Relaxed structures from a DFT study of these cases:
- the reaction Sn(CF3COO)2* + CF3COOH(g) → Sn(CF3COO)3* + H* (on O) at a top Sn atom (originally bonded to 5 O) on bare rutile SnO2(110)
- a top Sn atom (originally bonded to 5 O) carrying 2 CF3COO (the surface has 2 H on its O atoms) on bare rutile SnO2(110)
- a top Sn atom (originally bonded to 5 O) carrying 3 CF3COO (the surface has 3 H on its O atoms) on bare rutile SnO2(110)

They can include metastable forms and reference structures, such as a clean host or a free molecule. Learned potentials proposed many of the starting structures, and made any amorphous part.

A slab (C6F9H3O102Sn48), relaxed in r2SCAN+rVV10 with the first 72 atoms held:
168
Lattice="11.7086 0 0 4.0184 10.9974 0 0 0 32.5" pbc="T T F"
O 7.163 0.916 6
O 9.784 2.749 6
O 12.405 4.582 6
O 3.318 6.415 6
O 5.939 8.248 6
O 8.56 10.081 6
Sn 5.852 0 7.164
Sn 8.473 1.833 7.164
Sn 11.095 3.666 7.164
Sn 13.716 5.498 7.164
Sn 4.628 7.331 7.164
Sn 7.25 9.164 7.164
O 9.682 0.104 7.285
O 4.644 1.728 7.286
O 12.303 1.937 7.285
O 7.265 3.561 7.286
O 3.216 3.77 7.285
O 9.886 5.394 7.286
O 5.837 5.603 7.285
O 12.507 7.226 7.286
O 8.458 7.436 7.285
O 3.42 9.059 7.286
O 11.079 9.269 7.285
O 6.041 10.892 7.286
Sn 11.706 0 7.57
Sn 2.619 1.833 7.57
Sn 5.24 3.666 7.57
Sn 7.861 5.498 7.57
Sn 10.482 7.331 7.57
Sn 13.104 9.164 7.57
O 7.163 0.916 8.616
O 9.784 2.749 8.616
O 12.405 4.582 8.616
O 3.318 6.415 8.616
O 5.939 8.248 8.616
O 8.56 10.08 8.616
O 11.706 0 9.556
O 2.619 1.833 9.556
O 5.24 3.666 9.556
O 7.861 5.499 9.556
O 10.482 7.332 9.556
O 13.103 9.165 9.556
Sn 7.163 0.916 10.634
Sn 9.784 2.749 10.634
Sn 12.405 4.582 10.634
Sn 3.317 6.415 10.634
Sn 5.939 8.248 10.634
Sn 8.56 10.081 10.634
O 9.226 0.756 10.745
O 5.099 1.077 10.744
O 11.847 2.589 10.745
O 7.72 2.91 10.744
O 2.76 4.421 10.745
O 10.341 4.743 10.744
O 5.381 6.254 10.745
O 12.962 6.576 10.744
O 8.002 8.087 10.745
O 3.875 8.409 10.744
O 10.623 9.92 10.745
O 6.496 10.242 10.744
Sn 1.308 0.916 10.898
Sn 3.929 2.749 10.898
Sn 6.551 4.582 10.898
Sn 9.172 6.415 10.898
Sn 11.793 8.248 10.898
Sn 14.414 10.081 10.898
O 11.706 0 12.166
O 2.619 1.833 12.166
O 5.24 3.666 12.166
O 7.861 5.498 12.166
O 10.482 7.331 12.166
O 13.104 9.164 12.166
O 7.168 0.938 12.722
O 9.763 2.778 12.735
O 12.403 4.586 12.735
O 3.308 6.428 12.735
O 5.926 8.233 12.723
O 8.555 10.091 12.714
Sn 5.852 0.012 13.978
Sn 8.482 1.845 14.033
Sn 11.08 3.664 14.024
Sn 13.72 5.51 14.018
Sn 4.612 7.33 14.036
Sn 7.239 9.168 13.978
O 9.647 0.167 14.113
O 12.266 2.006 14.119
O 5.789 5.65 14.141
O 8.42 7.497 14.118
O 11.038 9.33 14.12
O 6.071 10.837 14.13
O 4.681 1.685 14.162
Sn 2.608 1.831 14.235
O 7.287 3.511 14.173
O 3.169 3.822 14.155
O 9.927 5.364 14.183
Sn 7.854 5.505 14.212
O 12.526 7.181 14.186
Sn 10.467 7.361 14.234
O 3.458 9.014 14.152
Sn 13.107 9.179 14.225
Sn 11.701 0.016 14.258
Sn 5.226 3.673 14.251
O 7.17 0.881 15.315
O 5.978 8.221 15.319
O 8.568 10.072 15.316
O 9.801 2.743 15.385
O 12.408 4.58 15.353
O 3.319 6.38 15.379
H 11.965 5.203 15.961
O 2.602 1.79 16.24
O 7.833 5.54 16.215
O 13.094 9.223 16.23
O 11.689 0.069 16.271
O 5.194 3.698 16.308
O 10.428 7.428 16.288
Sn 7.2 0.907 17.301
Sn 5.933 8.218 17.308
Sn 8.553 10.091 17.305
Sn 9.845 2.8 17.438
O 7.717 2.873 17.432
O 10.498 4.788 17.42
Sn 3.243 6.387 17.426
O 12.865 6.428 17.441
O 3.916 8.367 17.383
O 5.168 1.042 17.525
O 9.196 0.807 17.59
Sn 3.861 2.726 17.604
Sn 6.585 4.596 17.63
O 5.357 6.276 17.598
Sn 9.173 6.364 17.593
O 7.992 8.117 17.613
Sn 11.862 8.246 17.587
O 10.588 9.951 17.626
O 6.529 10.159 17.553
Sn 1.281 0.929 17.742
O 11.867 2.696 17.733
O 2.688 4.434 17.748
Sn 14.441 10.078 17.708
Sn 12.407 4.582 18.543
O 2.773 1.65 18.843
O 7.928 5.437 18.834
O 13.14 9.068 18.844
O 5.3 3.559 18.889
O 10.448 7.399 18.894
O 4.053 10.922 18.9
O 9.537 2.94 19.529
O 3.278 6.759 19.501
H 4.872 3.901 19.704
H 10.73 6.973 19.719
O 10.717 4.799 20.028
O 12.891 6.132 20.069
O 12.892 3.417 20.192
C 9.805 3.968 20.206
C 13.963 6.751 20.231
O 3.312 4.039 20.601
C 2.343 3.306 20.733
F 7.699 3.702 21.286
F 3.227 8.571 21.413
F 1.559 1.158 21.483
C 8.931 4.176 21.467
C 14.07 7.574 21.538
C 2.422 2.135 21.746
F 3.656 1.622 21.769
F 8.858 5.464 21.789
F 12.88 8.067 21.88
F 9.496 3.512 22.484
F 2.781 6.758 22.516
F 2.151 2.616 22.973

A slab (C6F9H3O102Sn48), relaxed in r2SCAN+rVV10 with the first 72 atoms held:
168
Lattice="11.7086 0 0 4.0184 10.9974 0 0 0 32.5" pbc="T T F"
O 7.163 0.916 6
O 9.784 2.749 6
O 12.405 4.582 6
O 3.318 6.415 6
O 5.939 8.248 6
O 8.56 10.081 6
Sn 5.852 0 7.164
Sn 8.473 1.833 7.164
Sn 11.095 3.666 7.164
Sn 13.716 5.498 7.164
Sn 4.628 7.331 7.164
Sn 7.25 9.164 7.164
O 9.682 0.104 7.285
O 4.644 1.728 7.286
O 12.303 1.937 7.285
O 7.265 3.561 7.286
O 3.216 3.77 7.285
O 9.886 5.394 7.286
O 5.837 5.603 7.285
O 12.507 7.226 7.286
O 8.458 7.436 7.285
O 3.42 9.059 7.286
O 11.079 9.269 7.285
O 6.041 10.892 7.286
Sn 11.706 0 7.57
Sn 2.619 1.833 7.57
Sn 5.24 3.666 7.57
Sn 7.861 5.498 7.57
Sn 10.482 7.331 7.57
Sn 13.104 9.164 7.57
O 7.163 0.916 8.616
O 9.784 2.749 8.616
O 12.405 4.582 8.616
O 3.318 6.415 8.616
O 5.939 8.248 8.616
O 8.56 10.08 8.616
O 11.706 0 9.556
O 2.619 1.833 9.556
O 5.24 3.666 9.556
O 7.861 5.499 9.556
O 10.482 7.332 9.556
O 13.103 9.165 9.556
Sn 7.163 0.916 10.634
Sn 9.784 2.749 10.634
Sn 12.405 4.582 10.634
Sn 3.317 6.415 10.634
Sn 5.939 8.248 10.634
Sn 8.56 10.081 10.634
O 9.226 0.756 10.745
O 5.099 1.077 10.744
O 11.847 2.589 10.745
O 7.72 2.91 10.744
O 2.76 4.421 10.745
O 10.341 4.743 10.744
O 5.381 6.254 10.745
O 12.962 6.576 10.744
O 8.002 8.087 10.745
O 3.875 8.409 10.744
O 10.623 9.92 10.745
O 6.496 10.242 10.744
Sn 1.308 0.916 10.898
Sn 3.929 2.749 10.898
Sn 6.551 4.582 10.898
Sn 9.172 6.415 10.898
Sn 11.793 8.248 10.898
Sn 14.414 10.081 10.898
O 11.706 0 12.166
O 2.619 1.833 12.166
O 5.24 3.666 12.166
O 7.861 5.498 12.166
O 10.482 7.331 12.166
O 13.104 9.164 12.166
O 7.164 0.941 12.721
O 9.761 2.782 12.734
O 12.385 4.612 12.741
O 3.304 6.43 12.735
O 5.924 8.238 12.722
O 8.55 10.098 12.714
Sn 5.854 0.009 13.978
Sn 8.48 1.848 14.031
Sn 11.077 3.666 14.026
Sn 13.719 5.51 14.025
Sn 4.609 7.332 14.034
Sn 7.24 9.166 13.978
O 9.642 0.17 14.105
O 12.263 1.999 14.101
O 3.178 3.822 14.136
O 5.788 5.655 14.133
O 8.424 7.498 14.112
O 11.037 9.327 14.114
O 6.071 10.836 14.142
O 4.683 1.685 14.172
Sn 2.616 1.821 14.215
O 7.286 3.517 14.177
Sn 5.228 3.679 14.249
O 9.934 5.363 14.196
Sn 7.855 5.509 14.212
O 12.525 7.171 14.202
O 3.454 9.017 14.156
Sn 13.103 9.179 14.226
Sn 11.695 0.018 14.256
Sn 10.473 7.353 14.252
O 7.165 0.889 15.315
O 5.972 8.228 15.317
O 8.562 10.08 15.316
O 9.789 2.754 15.382
O 12.451 4.511 15.367
O 3.314 6.393 15.38
H 12.904 3.822 15.888
O 2.533 1.9 16.22
O 7.813 5.571 16.214
O 13.074 9.254 16.23
O 11.669 0.093 16.267
O 5.177 3.728 16.306
O 10.384 7.491 16.302
Sn 7.171 0.949 17.299
Sn 5.904 8.261 17.305
Sn 8.526 10.128 17.304
Sn 9.814 2.84 17.437
O 7.687 2.913 17.439
Sn 3.216 6.431 17.426
O 3.89 8.412 17.39
O 5.132 1.086 17.496
O 10.431 4.824 17.453
O 12.853 6.505 17.472
O 6.499 10.21 17.519
O 9.168 0.85 17.585
Sn 3.834 2.773 17.601
O 11.856 2.763 17.643
Sn 6.557 4.64 17.629
O 5.326 6.317 17.592
Sn 9.139 6.41 17.599
O 7.955 8.163 17.634
Sn 11.832 8.294 17.592
O 10.558 10.001 17.644
Sn 1.246 0.976 17.734
O 2.631 4.47 17.681
Sn 14.411 10.123 17.709
Sn 12.332 4.684 18.491
O 2.752 1.677 18.826
O 7.881 5.492 18.839
O 13.104 9.132 18.849
O 5.26 3.61 18.887
O 10.42 7.441 18.899
O 15.722 10.99 18.898
O 9.542 2.969 19.533
O 3.255 6.781 19.503
H 4.832 3.95 19.702
H 10.685 7.031 19.737
O 10.668 4.86 20.04
O 12.825 3.465 20.104
O 12.862 6.177 20.08
C 9.781 4.005 20.213
C 13.941 6.781 20.238
O 3.239 4.075 20.559
C 2.26 3.354 20.675
F 7.663 3.713 21.265
F 1.45 1.213 21.415
F 3.215 8.608 21.402
C 8.894 4.181 21.47
C 14.07 7.601 21.545
C 2.299 2.196 21.706
F 3.531 1.686 21.792
F 8.817 5.461 21.824
F 12.885 8.082 21.917
F 9.447 3.491 22.476
F 2.814 6.788 22.51
F 1.969 2.692 22.912

A slab (C6F9H3O102Sn48), relaxed in r2SCAN+rVV10 with the first 72 atoms held:
168
Lattice="11.7086 0 0 4.0184 10.9974 0 0 0 32.5" pbc="T T F"
O 7.163 0.916 6
O 9.784 2.749 6
O 12.405 4.582 6
O 3.318 6.415 6
O 5.939 8.248 6
O 8.56 10.081 6
Sn 5.852 0 7.164
Sn 8.473 1.833 7.164
Sn 11.095 3.666 7.164
Sn 13.716 5.498 7.164
Sn 4.628 7.331 7.164
Sn 7.25 9.164 7.164
O 9.682 0.104 7.285
O 4.644 1.728 7.286
O 12.303 1.937 7.285
O 7.265 3.561 7.286
O 3.216 3.77 7.285
O 9.886 5.394 7.286
O 5.837 5.603 7.285
O 12.507 7.226 7.286
O 8.458 7.436 7.285
O 3.42 9.059 7.286
O 11.079 9.269 7.285
O 6.041 10.892 7.286
Sn 11.706 0 7.57
Sn 2.619 1.833 7.57
Sn 5.24 3.666 7.57
Sn 7.861 5.498 7.57
Sn 10.482 7.331 7.57
Sn 13.104 9.164 7.57
O 7.163 0.916 8.616
O 9.784 2.749 8.616
O 12.405 4.582 8.616
O 3.318 6.415 8.616
O 5.939 8.248 8.616
O 8.56 10.08 8.616
O 11.706 0 9.556
O 2.619 1.833 9.556
O 5.24 3.666 9.556
O 7.861 5.499 9.556
O 10.482 7.332 9.556
O 13.103 9.165 9.556
Sn 7.163 0.916 10.634
Sn 9.784 2.749 10.634
Sn 12.405 4.582 10.634
Sn 3.317 6.415 10.634
Sn 5.939 8.248 10.634
Sn 8.56 10.081 10.634
O 9.226 0.756 10.745
O 5.099 1.077 10.744
O 11.847 2.589 10.745
O 7.72 2.91 10.744
O 2.76 4.421 10.745
O 10.341 4.743 10.744
O 5.381 6.254 10.745
O 12.962 6.576 10.744
O 8.002 8.087 10.745
O 3.875 8.409 10.744
O 10.623 9.92 10.745
O 6.496 10.242 10.744
Sn 1.308 0.916 10.898
Sn 3.929 2.749 10.898
Sn 6.551 4.582 10.898
Sn 9.172 6.415 10.898
Sn 11.793 8.248 10.898
Sn 14.414 10.081 10.898
O 11.706 0 12.166
O 2.619 1.833 12.166
O 5.24 3.666 12.166
O 7.861 5.498 12.166
O 10.482 7.331 12.166
O 13.104 9.164 12.166
O 7.164 0.94 12.722
O 9.761 2.782 12.734
O 12.386 4.612 12.74
O 3.304 6.43 12.735
O 5.924 8.238 12.722
O 8.55 10.098 12.714
Sn 5.854 0.009 13.979
Sn 8.48 1.848 14.03
Sn 11.078 3.666 14.026
Sn 13.72 5.509 14.024
Sn 4.61 7.332 14.034
Sn 7.241 9.166 13.978
O 9.642 0.169 14.105
O 12.264 1.999 14.102
O 3.178 3.822 14.137
O 5.788 5.655 14.133
O 8.423 7.497 14.113
O 11.037 9.326 14.115
O 6.071 10.836 14.143
O 4.683 1.685 14.172
Sn 2.616 1.821 14.215
O 7.286 3.516 14.177
Sn 5.228 3.679 14.25
O 9.934 5.363 14.196
Sn 7.855 5.509 14.213
O 12.525 7.171 14.202
O 3.455 9.017 14.156
Sn 13.103 9.178 14.226
Sn 11.696 0.018 14.256
Sn 10.473 7.353 14.252
O 7.164 0.89 15.315
O 5.972 8.228 15.318
O 8.562 10.08 15.316
O 9.788 2.755 15.381
O 12.451 4.511 15.367
O 3.314 6.393 15.38
H 12.903 3.821 15.887
O 2.535 1.898 16.22
O 7.814 5.57 16.215
O 13.075 9.252 16.23
O 11.67 0.091 16.267
O 5.178 3.727 16.307
O 10.384 7.49 16.302
Sn 7.17 0.949 17.3
Sn 5.904 8.261 17.306
Sn 8.527 10.128 17.305
Sn 9.816 2.838 17.435
O 7.687 2.913 17.44
Sn 3.216 6.431 17.426
O 3.891 8.412 17.39
O 5.132 1.086 17.496
O 10.432 4.823 17.454
O 12.854 6.505 17.47
O 6.5 10.21 17.522
O 9.169 0.848 17.581
Sn 3.833 2.773 17.6
O 11.858 2.763 17.636
Sn 6.557 4.64 17.631
O 5.326 6.317 17.593
Sn 9.139 6.409 17.6
O 7.956 8.162 17.633
Sn 11.832 8.294 17.591
O 10.559 10 17.643
Sn 1.246 0.976 17.733
O 2.631 4.47 17.679
Sn 14.411 10.122 17.709
Sn 12.331 4.683 18.488
O 2.751 1.677 18.826
O 7.882 5.491 18.84
O 13.104 9.132 18.848
O 5.258 3.61 18.888
O 10.421 7.44 18.899
O 15.721 10.992 18.897
O 9.554 2.962 19.529
O 3.255 6.778 19.504
H 4.828 3.951 19.702
H 10.687 7.03 19.737
O 10.664 4.86 20.043
O 12.817 3.462 20.1
O 12.862 6.173 20.078
C 9.783 3.998 20.211
C 13.942 6.775 20.239
O 3.232 4.068 20.561
C 2.251 3.348 20.674
F 7.666 3.674 21.248
F 1.431 1.211 21.414
F 3.211 8.6 21.408
C 8.888 4.16 21.464
C 14.072 7.589 21.55
C 2.282 2.191 21.706
F 3.511 1.677 21.797
F 8.789 5.438 21.82
F 12.886 8.062 21.929
F 9.444 3.476 22.472
F 2.823 6.773 22.509
F 1.949 2.691 22.91

A slab (C6F9H3O102Sn48), relaxed in r2SCAN+rVV10 with the first 72 atoms held:
168
Lattice="11.7086 0 0 4.0184 10.9974 0 0 0 32.5" pbc="T T F"
O 7.163 0.916 6
O 9.784 2.749 6
O 12.405 4.582 6
O 3.318 6.415 6
O 5.939 8.248 6
O 8.56 10.081 6
Sn 5.852 0 7.164
Sn 8.473 1.833 7.164
Sn 11.095 3.666 7.164
Sn 13.716 5.498 7.164
Sn 4.628 7.331 7.164
Sn 7.25 9.164 7.164
O 9.682 0.104 7.285
O 4.644 1.728 7.286
O 12.303 1.937 7.285
O 7.265 3.561 7.286
O 3.216 3.77 7.285
O 9.886 5.394 7.286
O 5.837 5.603 7.285
O 12.507 7.226 7.286
O 8.458 7.436 7.285
O 3.42 9.059 7.286
O 11.079 9.269 7.285
O 6.041 10.892 7.286
Sn 11.706 0 7.57
Sn 2.619 1.833 7.57
Sn 5.24 3.666 7.57
Sn 7.861 5.498 7.57
Sn 10.482 7.331 7.57
Sn 13.104 9.164 7.57
O 7.163 0.916 8.616
O 9.784 2.749 8.616
O 12.405 4.582 8.616
O 3.318 6.415 8.616
O 5.939 8.248 8.616
O 8.56 10.08 8.616
O 11.706 0 9.556
O 2.619 1.833 9.556
O 5.24 3.666 9.556
O 7.861 5.499 9.556
O 10.482 7.332 9.556
O 13.103 9.165 9.556
Sn 7.163 0.916 10.634
Sn 9.784 2.749 10.634
Sn 12.405 4.582 10.634
Sn 3.317 6.415 10.634
Sn 5.939 8.248 10.634
Sn 8.56 10.081 10.634
O 9.226 0.756 10.745
O 5.099 1.077 10.744
O 11.847 2.589 10.745
O 7.72 2.91 10.744
O 2.76 4.421 10.745
O 10.341 4.743 10.744
O 5.381 6.254 10.745
O 12.962 6.576 10.744
O 8.002 8.087 10.745
O 3.875 8.409 10.744
O 10.623 9.92 10.745
O 6.496 10.242 10.744
Sn 1.308 0.916 10.898
Sn 3.929 2.749 10.898
Sn 6.551 4.582 10.898
Sn 9.172 6.415 10.898
Sn 11.793 8.248 10.898
Sn 14.414 10.081 10.898
O 11.706 0 12.166
O 2.619 1.833 12.166
O 5.24 3.666 12.166
O 7.861 5.498 12.166
O 10.482 7.331 12.166
O 13.104 9.164 12.166
O 7.172 0.943 12.725
O 9.789 2.759 12.738
O 3.313 6.393 12.741
O 5.92 8.231 12.725
O 8.554 10.093 12.712
O 12.407 4.582 12.759
Sn 5.863 0.006 13.97
Sn 8.491 1.848 14.04
Sn 4.607 7.319 14.039
Sn 7.241 9.157 13.97
O 9.64 0.16 14.12
O 7.302 3.517 14.137
Sn 11.085 3.655 14.056
Sn 2.015 5.495 14.061
O 8.421 7.497 14.11
O 3.449 8.998 14.109
O 11.041 9.329 14.113
O 6.08 10.832 14.131
O 4.685 1.678 14.161
Sn 2.619 1.817 14.23
O 12.274 1.978 14.16
Sn 5.252 3.669 14.232
O 3.192 3.804 14.204
O 9.932 5.359 14.165
Sn 7.868 5.504 14.214
O 5.799 5.652 14.152
O 12.531 7.17 14.179
Sn 10.479 7.343 14.24
Sn 13.105 9.165 14.228
Sn 15.715 10.987 14.226
O 7.148 0.904 15.333
O 5.97 8.242 15.331
O 8.562 10.087 15.307
O 9.755 2.781 15.392
O 12.395 4.574 15.37
O 3.308 6.419 15.389
H 12.654 4.074 16.173
O 7.861 5.557 16.221
O 13.076 9.219 16.235
O 3.996 10.908 16.22
O 2.65 1.745 16.268
O 5.335 3.65 16.277
O 10.388 7.484 16.268
Sn 7.19 0.956 17.318
Sn 5.902 8.256 17.32
Sn 8.536 10.125 17.279
O 11.855 2.602 17.405
O 3.893 8.357 17.44
Sn 3.904 2.812 17.515
Sn 9.894 2.786 17.47
O 7.747 2.894 17.524
O 2.809 4.437 17.548
Sn 3.256 6.356 17.457
O 9.186 0.807 17.579
Sn 1.181 0.927 17.584
O 5.124 1.084 17.605
Sn 6.614 4.627 17.634
O 10.409 4.785 17.613
O 5.372 6.299 17.598
Sn 9.141 6.437 17.618
O 12.918 6.528 17.596
Sn 11.814 8.307 17.597
O 6.519 10.22 17.593
O 7.967 8.179 17.654
O 10.548 10.005 17.655
Sn 14.41 10.07 17.719
O 2.667 1.767 18.845
O 5.287 3.591 18.9
O 7.871 5.524 18.862
O 10.636 7.156 18.851
O 13.075 9.162 18.869
O 4.06 10.941 18.866
Sn 11.834 5.434 18.976
H 3.015 1.288 19.607
O 9.636 2.928 19.595
H 4.848 4.035 19.648
O 3.262 6.798 19.56
O 12.628 3.8 19.9
C 9.612 3.904 20.383
O 10.341 4.919 20.432
O 12.895 6.535 20.446
C 14.058 7.005 20.387
C 1.992 3.606 20.589
O 3.057 4.186 20.567
F 7.42 3.271 21.036
F 3.626 8.838 21.187
F 0.745 1.691 21.372
C 8.563 3.779 21.516
F 2.898 1.653 21.618
C 1.801 2.455 21.619
C 14.456 7.916 21.576
F 8.303 4.945 22.088
F 13.402 8.518 22.108
F 9.034 2.937 22.447
F 3.325 7.15 22.517
F 1.685 2.974 22.843
